Relaxed structures from a DFT study of an adlayer of atomic P on Si-terminated Mo5Si3(110)

They can include metastable forms and reference structures, such as a clean host or a free molecule. Learned potentials proposed many of the starting structures, and made any amorphous part.

A slab (Mo30P10Si24), relaxed in rev-vdW-DF2 with the first 21 atoms held:
64
Lattice="10.0396 0 0 -0.743 10.012 0 0 0 22.5" pbc="T T F"
Si 9.141 0.834 6
Si 7.344 2.503 6
Si 5.547 4.172 6
Si 3.75 5.84 6
Si 1.953 7.509 6
Si 0.156 9.178 6
Mo 6.842 0.161 7.01
Mo 1.4 1.508 7.01
Mo 3.248 3.498 7.01
Mo 7.846 4.845 7.01
Mo -0.346 6.835 7.01
Mo 4.251 8.183 7.01
Si 4.121 0.834 7.129
Si 0.527 4.172 7.129
Si 6.973 7.509 7.129
Mo 8.93 2.409 8.058
Mo 5.758 2.597 8.058
Mo 5.335 5.746 8.058
Mo 2.164 5.935 8.058
Mo 1.741 9.083 8.058
Mo 8.61 9.272 8.058
Mo 5.008 0.007 9.406
Si 7.478 0.849 9.379
Si 0.759 0.854 9.387
Mo 3.229 1.651 9.411
Mo 1.433 3.342 9.408
Si 3.87 4.187 9.382
Si 7.201 4.167 9.39
Si 0.26 7.49 9.426
Si 3.613 7.501 9.377
Mo 6.081 8.354 9.402
Mo -0.365 4.986 9.504
Mo 7.844 6.685 9.489
Mo 8.921 2.374 10.81
Mo 5.745 2.584 10.765
Mo 5.299 5.754 10.78
Mo 2.158 5.955 10.802
Mo 1.74 9.101 10.757
Mo 8.63 9.286 10.758
Mo 6.878 0.138 11.768
Si 4.135 0.841 11.751
Mo 1.414 1.482 11.827
Mo 3.292 3.466 11.778
Si 0.669 4.071 11.776
Mo 7.814 4.802 11.824
Si 6.884 7.618 11.771
Mo 4.251 8.205 11.756
Mo -0.409 6.796 11.953
Si 0.104 9.122 12.749
Si 7.304 2.541 12.825
Si 5.581 4.24 12.786
Si 3.736 5.867 12.816
Si 1.912 7.519 12.758
Si 9.095 0.871 12.914
P 3.002 1.915 13.633
P 9.517 4.637 13.652
P 7.553 6.501 13.664
P 4.39 9.756 13.74
P 3.973 4.162 14.308
P 3.498 7.677 14.321
P 6.518 9.801 14.319
P 0.749 0.606 14.351
P -0.42 6.714 14.459
P 7.636 1.917 14.915

A slab (Mo30P10Si24), relaxed in rev-vdW-DF2 with the first 21 atoms held:
64
Lattice="10.0396 0 0 -0.743 10.012 0 0 0 22.5" pbc="T T F"
Si 9.141 0.834 6
Si 7.344 2.503 6
Si 5.547 4.172 6
Si 3.75 5.84 6
Si 1.953 7.509 6
Si 0.156 9.178 6
Mo 6.842 0.161 7.01
Mo 1.4 1.508 7.01
Mo 3.248 3.498 7.01
Mo 7.846 4.845 7.01
Mo -0.346 6.835 7.01
Mo 4.251 8.183 7.01
Si 4.121 0.834 7.129
Si 0.527 4.172 7.129
Si 6.973 7.509 7.129
Mo 8.93 2.409 8.058
Mo 5.758 2.597 8.058
Mo 5.335 5.746 8.058
Mo 2.164 5.935 8.058
Mo 1.741 9.083 8.058
Mo 8.61 9.272 8.058
Si 0.771 0.818 9.387
Si 7.504 0.843 9.377
Mo 3.232 1.643 9.439
Mo 1.423 3.336 9.406
Si 3.881 4.171 9.382
Si 7.22 4.155 9.396
Si 0.259 7.487 9.432
Si 3.622 7.494 9.36
Mo 6.091 8.343 9.387
Mo 4.284 10.01 9.351
Mo -0.358 4.98 9.53
Mo 7.846 6.679 9.512
Mo 8.95 2.41 10.839
Mo 5.755 2.584 10.769
Mo 5.317 5.751 10.784
Mo 2.143 5.942 10.764
Mo 1.757 9.083 10.759
Mo 8.633 9.246 10.798
Mo 6.785 0.171 11.721
Si 4.219 0.734 11.739
Mo 4.257 8.189 11.683
Mo 1.367 1.53 11.768
Mo 3.245 3.49 11.758
Si 0.67 4.095 11.829
Si 6.867 7.654 11.805
Mo 7.788 4.819 11.855
Mo -0.352 6.832 12.01
Si 9.062 0.725 12.819
Si 5.542 4.156 12.806
Si 3.734 5.824 12.769
Si 1.96 7.512 12.783
Si 0.257 9.222 12.801
Si 7.325 2.502 12.858
P 3.341 1.629 13.652
P 9.497 4.67 13.679
P 7.558 6.534 13.676
P 3.683 7.557 14.195
P 6.486 0.037 14.272
P 1.331 0.96 14.275
P 3.854 3.724 14.296
P -0.43 6.746 14.5
P 8.601 0.325 15.014
P 7.194 2.061 15.078

A slab (Mo30P10Si24), relaxed in rev-vdW-DF2 with the first 21 atoms held:
64
Lattice="10.0396 0 0 -0.743 10.012 0 0 0 22.5" pbc="T T F"
Si 9.141 0.834 6
Si 7.344 2.503 6
Si 5.547 4.172 6
Si 3.75 5.84 6
Si 1.953 7.509 6
Si 0.156 9.178 6
Mo 6.842 0.161 7.01
Mo 1.4 1.508 7.01
Mo 3.248 3.498 7.01
Mo 7.846 4.845 7.01
Mo -0.346 6.835 7.01
Mo 4.251 8.183 7.01
Si 4.121 0.834 7.129
Si 0.527 4.172 7.129
Si 6.973 7.509 7.129
Mo 8.93 2.409 8.058
Mo 5.758 2.597 8.058
Mo 5.335 5.746 8.058
Mo 2.164 5.935 8.058
Mo 1.741 9.083 8.058
Mo 8.61 9.272 8.058
Mo 5.006 0.008 9.405
Si 7.478 0.847 9.383
Si 0.758 0.852 9.388
Mo 3.228 1.655 9.405
Mo 1.432 3.342 9.41
Si 3.87 4.186 9.386
Si 7.201 4.168 9.391
Si 0.268 7.486 9.425
Si 3.612 7.503 9.376
Mo 6.08 8.355 9.405
Mo -0.365 4.987 9.501
Mo 7.845 6.684 9.491
Mo 8.922 2.384 10.81
Mo 5.76 2.59 10.773
Mo 5.304 5.754 10.777
Mo 2.162 5.957 10.8
Mo 1.735 9.106 10.766
Mo 8.629 9.267 10.751
Si 4.129 0.853 11.748
Mo 6.853 0.147 11.777
Mo 1.424 1.49 11.832
Mo 3.302 3.462 11.791
Si 0.672 4.079 11.775
Mo 7.816 4.806 11.829
Si 6.876 7.626 11.782
Mo 4.245 8.204 11.751
Mo -0.402 6.796 11.953
Si 9.081 0.788 12.807
Si 5.59 4.239 12.795
Si 3.744 5.87 12.808
Si 1.913 7.516 12.762
Si 0.111 9.127 12.761
Si 7.33 2.547 12.867
P 2.987 1.935 13.649
P 9.519 4.638 13.654
P 7.556 6.51 13.667
P 4.338 9.773 13.724
P 0.619 0.632 14.348
P 3.977 4.188 14.313
P 3.5 7.693 14.322
P 6.438 9.94 14.368
P -0.416 6.716 14.461
P 7.341 2.051 15.006

A slab (Mo30P10Si24), relaxed in rev-vdW-DF2 with the first 21 atoms held:
64
Lattice="10.0396 0 0 -0.743 10.012 0 0 0 22.5" pbc="T T F"
Si 9.141 0.834 6
Si 7.344 2.503 6
Si 5.547 4.172 6
Si 3.75 5.84 6
Si 1.953 7.509 6
Si 0.156 9.178 6
Mo 6.842 0.161 7.01
Mo 1.4 1.508 7.01
Mo 3.248 3.498 7.01
Mo 7.846 4.845 7.01
Mo -0.346 6.835 7.01
Mo 4.251 8.183 7.01
Si 4.121 0.834 7.129
Si 0.527 4.172 7.129
Si 6.973 7.509 7.129
Mo 8.93 2.409 8.058
Mo 5.758 2.597 8.058
Mo 5.335 5.746 8.058
Mo 2.164 5.935 8.058
Mo 1.741 9.083 8.058
Mo 8.61 9.272 8.058
Si 0.765 0.819 9.388
Si 7.474 0.821 9.419
Mo 1.422 3.334 9.386
Si 3.875 4.167 9.421
Si 7.206 4.166 9.384
Mo -0.361 4.984 9.419
Mo 7.868 6.671 9.376
Si 0.296 7.515 9.377
Si 3.612 7.482 9.368
Mo 6.08 8.312 9.43
Mo 3.23 1.655 9.466
Mo 4.266 10.005 9.487
Mo 8.942 2.425 10.796
Mo 5.746 2.58 10.774
Mo 5.347 5.736 10.802
Mo 2.185 5.926 10.813
Mo 1.74 9.078 10.811
Mo 8.584 9.286 10.804
Si 0.559 4.162 11.731
Mo -0.397 6.82 11.719
Si 7.038 7.448 11.743
Mo 4.287 8.129 11.736
Mo 1.371 1.537 11.787
Mo 7.817 4.876 11.784
Mo 6.815 0.115 11.902
Si 4.086 0.792 11.861
Mo 3.196 3.467 11.92
Si 9.109 0.822 12.799
Si 7.309 2.46 12.778
Si 5.481 4.094 12.803
Si 3.746 5.786 12.808
Si 1.954 7.515 12.816
Si 0.143 9.155 12.776
P 9.519 5.136 13.571
P 5.878 8.383 13.808
P 1.776 2.952 13.912
P 4.204 0.69 14.195
P 0.154 7.206 14.232
P 0.701 0.784 14.332
P 7.089 4.031 14.336
P 3.818 7.457 14.311
P 6.399 0.493 14.457
P 3.883 2.845 14.489

A slab (Mo30P12Si24), relaxed in rev-vdW-DF2 with the first 21 atoms held:
66
Lattice="10.0396 0 0 -0.743 10.012 0 0 0 22.5" pbc="T T F"
Si 9.141 0.834 6
Si 7.344 2.503 6
Si 5.547 4.172 6
Si 3.75 5.84 6
Si 1.953 7.509 6
Si 0.156 9.178 6
Mo 6.842 0.161 7.01
Mo 1.4 1.508 7.01
Mo 3.248 3.498 7.01
Mo 7.846 4.845 7.01
Mo -0.346 6.835 7.01
Mo 4.251 8.183 7.01
Si 4.121 0.834 7.129
Si 0.527 4.172 7.129
Si 6.973 7.509 7.129
Mo 8.93 2.409 8.058
Mo 5.758 2.597 8.058
Mo 5.335 5.746 8.058
Mo 2.164 5.935 8.058
Mo 1.741 9.083 8.058
Mo 8.61 9.272 8.058
Mo 5.01 0.03 9.448
Si 0.755 0.822 9.35
Si 7.464 0.837 9.364
Mo 3.236 1.675 9.393
Mo 1.426 3.348 9.415
Si 3.865 4.181 9.414
Si 7.205 4.186 9.361
Mo -0.358 4.99 9.442
Si 0.293 7.51 9.392
Si 3.622 7.523 9.41
Mo 6.069 8.346 9.42
Mo 7.878 6.713 9.487
Mo 8.933 2.388 10.703
Mo 5.775 2.588 10.728
Mo 5.345 5.722 10.777
Mo 2.181 5.955 10.753
Mo 1.746 9.099 10.761
Mo 8.592 9.27 10.815
Mo 1.442 1.482 11.705
Mo 7.922 4.769 11.744
Mo 6.954 0.191 11.802
Si 4.073 0.893 11.779
Si 0.684 4.103 11.77
Si 6.956 7.539 11.786
Mo 4.306 8.248 11.85
Mo 3.315 3.498 11.905
Mo -0.24 6.859 11.851
Si 7.309 2.479 12.79
Si 5.645 4.142 12.85
Si 2.028 7.538 12.825
Si 0.137 9.172 12.831
Si 9.178 0.998 12.857
Si 4.179 6.087 13.129
P 7.437 6.285 13.643
P 9.469 4.282 13.659
P 2.447 4.801 13.936
P 5.702 8.967 13.872
P 3.774 9.893 13.871
P 1.627 1.691 14.133
P 3.508 2.933 14.423
P 9.535 6.445 14.36
P 9.558 2.226 14.825
P 5.709 5.401 14.783
P 2.36 8.456 14.914
P 0.469 9.638 15.075

A slab (Mo30P12Si24), relaxed in rev-vdW-DF2 with the first 21 atoms held:
66
Lattice="10.0396 0 0 -0.743 10.012 0 0 0 22.5" pbc="T T F"
Si 9.141 0.834 6
Si 7.344 2.503 6
Si 5.547 4.172 6
Si 3.75 5.84 6
Si 1.953 7.509 6
Si 0.156 9.178 6
Mo 6.842 0.161 7.01
Mo 1.4 1.508 7.01
Mo 3.248 3.498 7.01
Mo 7.846 4.845 7.01
Mo -0.346 6.835 7.01
Mo 4.251 8.183 7.01
Si 4.121 0.834 7.129
Si 0.527 4.172 7.129
Si 6.973 7.509 7.129
Mo 8.93 2.409 8.058
Mo 5.758 2.597 8.058
Mo 5.335 5.746 8.058
Mo 2.164 5.935 8.058
Mo 1.741 9.083 8.058
Mo 8.61 9.272 8.058
Si 0.747 0.814 9.354
Si 7.494 0.837 9.382
Mo 3.217 1.674 9.402
Mo 1.406 3.348 9.415
Si 3.866 4.159 9.407
Si 7.224 4.162 9.357
Mo -0.361 4.996 9.45
Si 0.276 7.505 9.379
Si 3.625 7.52 9.379
Mo 6.071 8.35 9.411
Mo 5.008 0.045 9.472
Mo 7.854 6.702 9.484
Mo 5.767 2.611 10.729
Mo 2.171 5.928 10.715
Mo 1.747 9.124 10.718
Mo 8.94 2.373 10.79
Mo 5.314 5.745 10.751
Mo 8.596 9.234 10.816
Mo 1.385 1.515 11.726
Mo 7.894 4.858 11.726
Mo 6.86 0.177 11.788
Si 4.014 0.949 11.815
Si 0.608 4.086 11.795
Mo -0.282 6.873 11.836
Si 6.842 7.628 11.82
Mo 4.201 8.202 11.783
Mo 3.26 3.522 11.899
Si 1.98 7.455 12.725
Si 7.372 2.487 12.831
Si 5.616 4.142 12.797
Si 0.246 9.17 12.807
Si 9.118 0.761 12.861
Si 4.173 6.048 13.098
P 5.171 0.099 13.597
P 7.35 6.358 13.645
P 9.371 4.507 13.717
P 2.377 4.864 13.896
P 1.624 1.671 14.147
P 3.425 3.021 14.44
P 9.432 6.625 14.38
P 3.119 8.461 14.469
P 5.683 5.351 14.772
P 1.16 9.563 14.924
P 8.187 2.978 14.952
P 9.56 1.24 15.106

A slab (Mo30P12Si24), relaxed in rev-vdW-DF2 with the first 21 atoms held:
66
Lattice="10.0396 0 0 -0.743 10.012 0 0 0 22.5" pbc="T T F"
Si 9.141 0.834 6
Si 7.344 2.503 6
Si 5.547 4.172 6
Si 3.75 5.84 6
Si 1.953 7.509 6
Si 0.156 9.178 6
Mo 6.842 0.161 7.01
Mo 1.4 1.508 7.01
Mo 3.248 3.498 7.01
Mo 7.846 4.845 7.01
Mo -0.346 6.835 7.01
Mo 4.251 8.183 7.01
Si 4.121 0.834 7.129
Si 0.527 4.172 7.129
Si 6.973 7.509 7.129
Mo 8.93 2.409 8.058
Mo 5.758 2.597 8.058
Mo 5.335 5.746 8.058
Mo 2.164 5.935 8.058
Mo 1.741 9.083 8.058
Mo 8.61 9.272 8.058
Mo 5.012 0.03 9.447
Si 0.769 0.82 9.367
Si 7.482 0.841 9.351
Mo 3.238 1.676 9.395
Mo 1.417 3.351 9.428
Si 3.867 4.171 9.405
Si 7.205 4.188 9.353
Si 0.288 7.521 9.393
Si 3.61 7.527 9.406
Mo 6.074 8.348 9.408
Mo -0.347 4.996 9.466
Mo 7.879 6.715 9.464
Mo 8.963 2.412 10.701
Mo 5.784 2.59 10.734
Mo 5.321 5.728 10.763
Mo 2.175 5.951 10.762
Mo 1.739 9.1 10.769
Mo 8.607 9.261 10.814
Mo 6.947 0.194 11.743
Mo 1.442 1.479 11.741
Mo 7.893 4.826 11.712
Si 4.088 0.902 11.775
Si 0.705 4.085 11.845
Si 6.954 7.541 11.771
Mo 4.311 8.239 11.836
Mo 3.318 3.518 11.884
Mo -0.231 6.862 11.858
Si 9.198 0.987 12.82
Si 7.34 2.488 12.816
Si 5.645 4.167 12.822
Si 2.035 7.542 12.836
Si 0.149 9.182 12.864
Si 4.14 6.069 13.125
P 9.364 4.272 13.647
P 7.413 6.316 13.647
P 5.731 9.007 13.849
P 3.785 9.889 13.845
P 2.477 4.728 13.992
P 1.643 1.786 14.162
P 3.602 2.86 14.349
P 9.512 6.421 14.367
P 8.66 2.297 14.678
P 5.696 5.387 14.77
P 2.357 8.492 14.914
P 0.505 9.729 15.083

A slab (Mo30P12Si24), relaxed in rev-vdW-DF2 with the first 21 atoms held:
66
Lattice="10.0396 0 0 -0.743 10.012 0 0 0 22.5" pbc="T T F"
Si 9.141 0.834 6
Si 7.344 2.503 6
Si 5.547 4.172 6
Si 3.75 5.84 6
Si 1.953 7.509 6
Si 0.156 9.178 6
Mo 6.842 0.161 7.01
Mo 1.4 1.508 7.01
Mo 3.248 3.498 7.01
Mo 7.846 4.845 7.01
Mo -0.346 6.835 7.01
Mo 4.251 8.183 7.01
Si 4.121 0.834 7.129
Si 0.527 4.172 7.129
Si 6.973 7.509 7.129
Mo 8.93 2.409 8.058
Mo 5.758 2.597 8.058
Mo 5.335 5.746 8.058
Mo 2.164 5.935 8.058
Mo 1.741 9.083 8.058
Mo 8.61 9.272 8.058
Mo 5.025 0.023 9.391
Si 0.773 0.828 9.401
Si 7.492 0.828 9.358
Mo 3.239 1.655 9.392
Mo 1.436 3.33 9.409
Si 3.881 4.195 9.408
Si 7.231 4.198 9.403
Si 0.307 7.481 9.41
Si 3.609 7.491 9.364
Mo 6.069 8.327 9.411
Mo -0.343 4.999 9.5
Mo 7.859 6.688 9.482
Mo 8.914 2.402 10.74
Mo 5.778 2.643 10.74
Mo 5.364 5.768 10.841
Mo 2.209 5.922 10.814
Mo 1.731 9.09 10.764
Mo 8.614 9.248 10.796
Mo 6.78 0.242 11.719
Si 4.092 0.863 11.711
Mo 4.177 8.261 11.702
Mo 3.337 3.43 11.836
Si 0.726 4.037 11.774
Si 6.862 7.676 11.834
Mo 1.373 1.461 11.872
Mo 7.911 4.831 11.876
Mo -0.337 6.854 11.902
Si 9.048 0.754 12.765
Si 5.651 4.216 12.841
Si 3.81 5.893 12.839
Si 1.923 7.465 12.784
Si 0.171 9.148 12.85
Si 7.39 2.514 12.889
P 4.502 9.879 13.612
P 3.065 1.832 13.7
P 9.572 4.285 13.676
P 8.128 6.388 13.793
P 4.006 4.194 14.336
P 3.589 7.81 14.25
P 6.715 7.963 14.294
P 0.806 1.771 14.405
P 0.136 6.264 14.481
P 7.839 9.822 14.845
P 8.673 2.644 14.904
P 0.013 9.589 15.111

A slab (Mo30P14Si24), relaxed in rev-vdW-DF2 with the first 21 atoms held:
68
Lattice="10.0396 0 0 -0.743 10.012 0 0 0 22.5" pbc="T T F"
Si 9.141 0.834 6
Si 7.344 2.503 6
Si 5.547 4.172 6
Si 3.75 5.84 6
Si 1.953 7.509 6
Si 0.156 9.178 6
Mo 6.842 0.161 7.01
Mo 1.4 1.508 7.01
Mo 3.248 3.498 7.01
Mo 7.846 4.845 7.01
Mo -0.346 6.835 7.01
Mo 4.251 8.183 7.01
Si 4.121 0.834 7.129
Si 0.527 4.172 7.129
Si 6.973 7.509 7.129
Mo 8.93 2.409 8.058
Mo 5.758 2.597 8.058
Mo 5.335 5.746 8.058
Mo 2.164 5.935 8.058
Mo 1.741 9.083 8.058
Mo 8.61 9.272 8.058
Si 0.752 0.816 9.345
Mo 5.032 0.003 9.393
Si 7.49 0.811 9.439
Mo 1.411 3.344 9.385
Si 3.859 4.152 9.388
Si 7.214 4.172 9.385
Si 0.279 7.514 9.394
Si 3.63 7.494 9.35
Mo 6.093 8.344 9.419
Mo 3.241 1.638 9.469
Mo -0.355 5 9.457
Mo 7.865 6.696 9.467
Mo 5.738 2.56 10.74
Mo 5.289 5.703 10.744
Mo 1.789 9.089 10.745
Mo 8.919 2.405 10.801
Mo 2.156 5.938 10.754
Mo 8.658 9.287 10.8
Mo 1.441 1.574 11.655
Mo 4.24 8.158 11.741
Si 4.265 0.727 11.81
Mo 3.172 3.597 11.806
Si 0.552 4.139 11.796
Mo 7.842 4.903 11.806
Si 6.927 7.638 11.758
Mo -0.247 6.926 11.878
Mo 6.908 0.18 12.049
Si 5.553 4.101 12.731
Si 7.342 2.55 12.815
Si 2.028 7.493 12.84
Si 0.293 9.262 12.832
Si 9.319 0.974 12.855
Si 4.186 6.026 13.098
P 2.948 1.394 13.582
P 7.314 6.506 13.683
P 9.342 4.536 13.772
P 2.485 4.752 13.937
P 4.472 8.522 14.116
P 4.036 3.226 14.359
P 9.4 6.692 14.395
P 6.065 0.526 14.486
P 7.294 9.65 14.506
P 1.223 9.783 14.926
P 7.941 3.075 14.952
P 5.497 6.7 15.001
P 9.356 1.383 15.142
P 2.469 7.959 15.086

A slab (Mo30P14Si24), relaxed in rev-vdW-DF2 with the first 21 atoms held:
68
Lattice="10.0396 0 0 -0.743 10.012 0 0 0 22.5" pbc="T T F"
Si 9.141 0.834 6
Si 7.344 2.503 6
Si 5.547 4.172 6
Si 3.75 5.84 6
Si 1.953 7.509 6
Si 0.156 9.178 6
Mo 6.842 0.161 7.01
Mo 1.4 1.508 7.01
Mo 3.248 3.498 7.01
Mo 7.846 4.845 7.01
Mo -0.346 6.835 7.01
Mo 4.251 8.183 7.01
Si 4.121 0.834 7.129
Si 0.527 4.172 7.129
Si 6.973 7.509 7.129
Mo 8.93 2.409 8.058
Mo 5.758 2.597 8.058
Mo 5.335 5.746 8.058
Mo 2.164 5.935 8.058
Mo 1.741 9.083 8.058
Mo 8.61 9.272 8.058
Mo 5.015 0.024 9.393
Si 0.767 0.827 9.419
Si 7.484 0.839 9.372
Mo 3.228 1.665 9.411
Mo 1.418 3.346 9.403
Si 3.857 4.164 9.426
Si 7.225 4.173 9.373
Mo -0.359 4.998 9.393
Si 0.282 7.51 9.398
Si 3.619 7.537 9.402
Mo 6.083 8.355 9.399
Mo 7.873 6.696 9.463
Mo 5.332 5.757 10.736
Mo 8.927 2.357 10.791
Mo 5.767 2.635 10.751
Mo 2.212 5.967 10.767
Mo 1.71 9.072 10.787
Mo 8.609 9.238 10.816
Si 0.598 4.183 11.642
Si 4.127 0.894 11.655
Si 6.911 7.593 11.749
Mo 6.855 0.239 11.794
Mo 7.936 4.79 11.769
Mo 1.418 1.538 11.896
Mo -0.243 6.809 11.884
Mo 4.255 8.298 11.861
Mo 3.276 3.55 12.024
Si 5.622 4.233 12.812
Si 9.108 0.785 12.882
Si 7.264 2.468 12.867
Si 3.983 5.991 12.912
Si 1.997 7.425 12.87
Si 0.131 9.116 12.877
P 7.317 6.393 13.643
P 0.745 2.785 13.947
P 9.033 4.338 13.906
P 5.719 9.038 13.893
P 2.664 0.962 13.953
P 3.597 9.319 14.024
P 4.001 2.723 14.402
P 2.45 4.246 14.378
P 9.425 6.509 14.395
P 5.48 5.51 14.711
P 9.313 1.408 15.127
P 7.676 2.93 15.104
P 2.308 7.833 15.127
P 0.687 9.393 15.142

A slab (Mo30P14Si24), relaxed in rev-vdW-DF2 with the first 21 atoms held:
68
Lattice="10.0396 0 0 -0.743 10.012 0 0 0 22.5" pbc="T T F"
Si 9.141 0.834 6
Si 7.344 2.503 6
Si 5.547 4.172 6
Si 3.75 5.84 6
Si 1.953 7.509 6
Si 0.156 9.178 6
Mo 6.842 0.161 7.01
Mo 1.4 1.508 7.01
Mo 3.248 3.498 7.01
Mo 7.846 4.845 7.01
Mo -0.346 6.835 7.01
Mo 4.251 8.183 7.01
Si 4.121 0.834 7.129
Si 0.527 4.172 7.129
Si 6.973 7.509 7.129
Mo 8.93 2.409 8.058
Mo 5.758 2.597 8.058
Mo 5.335 5.746 8.058
Mo 2.164 5.935 8.058
Mo 1.741 9.083 8.058
Mo 8.61 9.272 8.058
Si 0.789 0.834 9.409
Si 7.466 0.819 9.367
Mo 1.423 3.322 9.396
Si 3.862 4.158 9.378
Si 7.24 4.173 9.414
Mo -0.341 5.005 9.414
Mo 7.867 6.674 9.39
Si 0.285 7.518 9.408
Si 3.62 7.519 9.44
Mo 6.078 8.319 9.398
Mo 4.266 9.995 9.413
Mo 3.25 1.636 9.489
Mo 8.886 2.402 10.743
Mo 5.747 2.583 10.742
Mo 5.323 5.692 10.738
Mo 2.158 5.997 10.804
Mo 1.733 9.07 10.801
Mo 8.636 9.281 10.774
Si 0.5 4.108 11.643
Si 6.918 7.464 11.646
Mo 6.885 0.091 11.767
Si 4.22 0.667 11.788
Mo 3.146 3.603 11.819
Mo -0.504 6.86 11.839
Mo 1.411 1.468 11.919
Mo 7.799 4.831 11.912
Mo 4.239 8.143 12.059
Si 9.147 0.918 12.799
Si 7.195 2.388 12.828
Si 5.431 4.032 12.802
Si 3.783 5.831 12.859
Si 1.824 7.429 12.857
Si 0.158 9.191 12.893
P 3.469 1.889 13.614
P -0.172 5.24 13.715
P 1.86 4.052 13.89
P 6.668 9.111 13.911
P 8.355 7.462 14.039
P 6.739 5.363 14.167
P 1.379 1.917 14.392
P 8.241 3.773 14.389
P 3.302 8.941 14.377
P 5.074 7.758 14.6
P 8.763 0.544 15.051
P 3.26 5.449 15.083
P 1.924 7.246 15.158
P -0.386 9.017 15.155

A slab (Mo30P14Si24), relaxed in rev-vdW-DF2 with the first 21 atoms held:
68
Lattice="10.0396 0 0 -0.743 10.012 0 0 0 22.5" pbc="T T F"
Si 9.141 0.834 6
Si 7.344 2.503 6
Si 5.547 4.172 6
Si 3.75 5.84 6
Si 1.953 7.509 6
Si 0.156 9.178 6
Mo 6.842 0.161 7.01
Mo 1.4 1.508 7.01
Mo 3.248 3.498 7.01
Mo 7.846 4.845 7.01
Mo -0.346 6.835 7.01
Mo 4.251 8.183 7.01
Si 4.121 0.834 7.129
Si 0.527 4.172 7.129
Si 6.973 7.509 7.129
Mo 8.93 2.409 8.058
Mo 5.758 2.597 8.058
Mo 5.335 5.746 8.058
Mo 2.164 5.935 8.058
Mo 1.741 9.083 8.058
Mo 8.61 9.272 8.058
Mo 5.021 0.032 9.407
Si 0.756 0.847 9.366
Si 7.482 0.863 9.402
Mo 3.22 1.668 9.403
Mo 1.419 3.355 9.442
Si 7.222 4.156 9.413
Mo 7.855 6.679 9.39
Si 0.292 7.489 9.397
Si 3.61 7.514 9.362
Mo 6.063 8.336 9.38
Si 3.872 4.151 9.452
Mo -0.364 5.01 9.463
Mo 8.633 9.249 10.746
Mo 8.932 2.457 10.806
Mo 5.775 2.593 10.831
Mo 5.331 5.738 10.787
Mo 2.202 5.933 10.767
Mo 1.756 9.071 10.76
Si 4.013 0.865 11.705
Si 6.914 7.543 11.667
Mo 4.195 8.23 11.728
Mo 6.827 0.092 11.762
Mo 1.35 1.491 11.758
Si 0.587 4.19 11.806
Mo 7.878 4.942 11.806
Mo -0.395 6.888 11.874
Mo 3.288 3.405 12.06
Si 9.016 0.804 12.7
Si 5.608 4.147 12.794
Si 3.792 5.865 12.775
Si 1.907 7.464 12.76
Si 0.175 9.212 12.793
P 6.48 1.931 13.315
Si 8.436 3.116 13.487
P 4.524 9.72 13.785
P 8.258 6.609 13.89
P 6.494 8.674 13.905
P 0.939 4.495 14.112
P 1.373 1.566 14.191
P 3.491 2.262 14.336
P 3.526 7.562 14.29
P 7.094 4.78 14.425
P 3.093 4.404 14.611
P 0.299 6.517 14.565
P 8.759 0.177 14.871
P 0.142 9.554 15.087
P -0.086 2.962 15.261

A slab (Mo30P16Si24), relaxed in rev-vdW-DF2 with the first 21 atoms held:
70
Lattice="10.0396 0 0 -0.743 10.012 0 0 0 22.5" pbc="T T F"
Si 9.141 0.834 6
Si 7.344 2.503 6
Si 5.547 4.172 6
Si 3.75 5.84 6
Si 1.953 7.509 6
Si 0.156 9.178 6
Mo 6.842 0.161 7.01
Mo 1.4 1.508 7.01
Mo 3.248 3.498 7.01
Mo 7.846 4.845 7.01
Mo -0.346 6.835 7.01
Mo 4.251 8.183 7.01
Si 4.121 0.834 7.129
Si 0.527 4.172 7.129
Si 6.973 7.509 7.129
Mo 8.93 2.409 8.058
Mo 5.758 2.597 8.058
Mo 5.335 5.746 8.058
Mo 2.164 5.935 8.058
Mo 1.741 9.083 8.058
Mo 8.61 9.272 8.058
Si 0.782 0.826 9.411
Si 7.452 0.806 9.366
Mo 3.225 1.651 9.404
Mo 1.394 3.334 9.408
Si 3.838 4.167 9.385
Si 7.231 4.188 9.422
Mo -0.363 5.002 9.392
Mo 7.861 6.686 9.395
Si 0.29 7.512 9.41
Mo 6.071 8.307 9.396
Mo 4.248 10 9.448
Si 3.625 7.508 9.45
Mo 8.873 2.364 10.724
Mo 5.761 2.597 10.732
Mo 5.285 5.67 10.753
Mo 2.181 5.989 10.814
Mo 1.722 9.049 10.83
Mo 8.655 9.28 10.8
Si 0.436 4.143 11.625
Si 6.92 7.413 11.631
Si 4.055 0.829 11.682
Mo 6.916 0.048 11.787
Mo 3.129 3.537 11.823
Mo 1.349 1.459 11.941
Mo -0.41 6.821 11.881
Mo 7.807 4.821 12.002
Mo 4.23 8.104 12.097
Si 7.332 2.448 12.798
Si 9.127 0.878 12.864
Si 5.438 3.977 12.873
Si 3.801 5.774 12.919
Si 1.919 7.48 12.924
Si 0.17 9.174 12.917
P 5.411 0.738 13.571
P 3.042 1.88 13.747
P 1.889 4.067 13.855
P 0.21 5.62 13.939
P 6.714 8.974 13.883
P 8.388 7.399 13.969
P 7.019 5.551 14.318
P 0.949 2.158 14.442
P 8.656 4.115 14.385
P 3.478 9.125 14.417
P 5.073 7.668 14.57
P 6.02 2.546 14.703
P 8.693 0.415 15.119
P 3.253 5.318 15.157
P 1.661 6.891 15.224
P -0.398 8.964 15.186
